Relaxed structures: Fm-3m BaS(100) on Fm-3m BaTe(100)

5 cells of BaS(100) on 4 of BaTe(100), with [031] along [011]; the film is strained by −1.7% and −1.7% in the plane and +0.9% along its normal. The learned potential PET-MAD placed the film on the substrate, for up to three pairs of terminations. DFT then relaxed up to 6 Å on each side of the interface, with the rest of the substrate held and the rest of the film rigid, and the same atoms of each slab alone.

The interface (54 Ba, 30 S and 24 Te atoms), relaxed in r2SCAN+rVV10:
108
Lattice="9.9285 0 0 0 9.9285 0 0 0 50.4" pbc="T T F"
Te 0.005 0.005 6.65
Te 4.969 0.005 6.65
Ba 2.488 2.485 6.73
Ba 7.453 2.485 6.73
Te 0.005 4.969 6.65
Te 4.969 4.969 6.65
Ba 2.488 7.449 6.73
Ba 7.453 7.449 6.73
Ba 0.006 0.006 10.131
Ba 4.971 0.006 10.131
Ba 0.006 4.97 10.131
Ba 4.971 4.97 10.131
Te 2.486 2.489 10.152
Te 7.45 2.489 10.152
Te 2.486 7.453 10.152
Te 7.45 7.453 10.152
Te 0 0 13.653
Te 4.964 0 13.653
Ba 2.482 2.482 13.653
Ba 7.446 2.482 13.653
Te 0 4.964 13.653
Te 4.964 4.964 13.653
Ba 2.482 7.446 13.653
Ba 7.446 7.446 13.653
Ba 0 0 17.163
Ba 4.964 0 17.163
Te 2.482 2.482 17.163
Te 7.446 2.482 17.163
Ba 0 4.964 17.163
Ba 4.964 4.964 17.163
Te 2.482 7.446 17.163
Te 7.446 7.446 17.163
Te 4.96 0.009 20.645
Ba 2.475 2.507 20.666
Ba 7.45 2.514 20.697
Te 0.001 4.967 20.682
Te 4.953 4.97 20.685
Ba 2.473 7.429 20.656
Ba 7.436 7.42 20.697
Te 9.92 9.925 20.653
Ba 4.926 0.076 24.035
Te 2.521 2.485 24.138
Te 2.429 7.466 24.116
Ba 9.91 9.847 24.06
Te 7.51 2.489 24.197
Ba 4.919 5.079 24.245
Te 7.371 7.442 24.201
Ba 0.056 4.872 24.255
S 0.519 4.211 27.536
S 4.578 5.972 27.553
S 2.585 0.113 27.748
Ba 3.479 3.022 27.685
Ba 7.511 5.109 27.705
Ba 1.643 7.147 27.666
Ba 9.439 1.227 27.81
S 8.639 8.168 27.846
Ba 5.63 8.986 27.825
S 6.427 2.063 27.904
Ba 2.563 0.131 30.912
S 9.513 1.175 30.911
S 3.508 3.117 30.902
Ba 0.569 4.145 30.889
S 7.525 5.11 30.872
Ba 4.546 6.056 30.887
S 1.606 7.079 30.903
Ba 8.558 8.086 30.942
S 5.547 9.026 30.915
Ba 6.499 2.124 30.96
S 2.56 0.138 34.132
Ba 9.51 1.131 34.132
S 6.531 2.124 34.132
Ba 3.553 3.117 34.132
S 0.574 4.109 34.132
Ba 7.524 5.102 34.132
S 4.545 6.095 34.132
Ba 1.567 7.088 34.132
S 8.517 8.081 34.132
Ba 5.538 9.074 34.132
Ba 2.56 0.138 37.354
S 9.51 1.131 37.354
Ba 6.531 2.124 37.354
S 3.553 3.117 37.354
Ba 0.574 4.109 37.354
S 7.524 5.102 37.354
Ba 4.545 6.095 37.354
S 1.567 7.088 37.354
Ba 8.517 8.081 37.354
S 5.538 9.074 37.354
S 2.563 0.14 40.588
Ba 9.514 1.131 40.579
S 6.534 2.126 40.588
Ba 3.557 3.117 40.579
S 0.577 4.111 40.588
Ba 7.528 5.103 40.579
S 4.548 6.097 40.588
Ba 1.571 7.088 40.579
S 8.52 8.083 40.588
Ba 5.542 9.074 40.579
Ba 2.564 0.132 43.746
S 9.515 1.126 43.732
Ba 6.535 2.117 43.746
S 3.558 3.112 43.732
Ba 0.578 4.103 43.746
S 7.529 5.098 43.732
Ba 4.55 6.089 43.746
S 1.572 7.083 43.732
Ba 8.521 8.074 43.746
S 5.543 9.069 43.732

The strained slab of Fm-3m BaS(100) alone (30 Ba and 30 S atoms), relaxed in r2SCAN+rVV10:
60
Lattice="9.9285 0 0 0 9.9285 0 0 0 30.24" pbc="T T F"
S 2.56 0.14 7.131
Ba 9.509 1.13 7.118
S 6.532 2.125 7.131
Ba 3.552 3.116 7.118
S 0.575 4.111 7.131
Ba 7.523 5.102 7.118
S 4.546 6.097 7.131
Ba 1.566 7.087 7.118
S 8.517 8.082 7.131
Ba 5.538 9.073 7.118
Ba 2.555 0.142 10.284
S 9.505 1.137 10.275
Ba 6.527 2.128 10.284
S 3.548 3.123 10.275
Ba 0.57 4.114 10.284
S 7.519 5.108 10.275
Ba 4.541 6.099 10.284
S 1.562 7.094 10.275
Ba 8.512 8.085 10.284
S 5.533 9.08 10.275
S 2.554 0.144 13.508
Ba 9.504 1.137 13.508
S 6.526 2.13 13.508
Ba 3.547 3.123 13.508
S 0.569 4.115 13.508
Ba 7.519 5.108 13.508
S 4.54 6.101 13.508
Ba 1.561 7.094 13.508
S 8.511 8.087 13.508
Ba 5.533 9.08 13.508
Ba 2.554 0.144 16.73
S 9.504 1.137 16.73
Ba 6.526 2.13 16.73
S 3.547 3.123 16.73
Ba 0.569 4.115 16.73
S 7.519 5.108 16.73
Ba 4.54 6.101 16.73
S 1.561 7.094 16.73
Ba 8.511 8.087 16.73
S 5.533 9.08 16.73
S 2.557 0.146 19.964
Ba 9.508 1.137 19.955
S 6.529 2.131 19.964
Ba 3.551 3.123 19.955
S 0.572 4.117 19.964
Ba 7.523 5.109 19.955
S 4.543 6.103 19.964
Ba 1.565 7.094 19.955
S 8.514 8.088 19.964
Ba 5.537 9.08 19.955
Ba 2.558 0.137 23.123
S 9.509 1.132 23.109
Ba 6.53 2.123 23.123
S 3.552 3.118 23.109
Ba 0.573 4.109 23.123
S 7.524 5.103 23.109
Ba 4.544 6.094 23.123
S 1.567 7.089 23.109
Ba 8.515 8.08 23.123
S 5.538 9.075 23.109
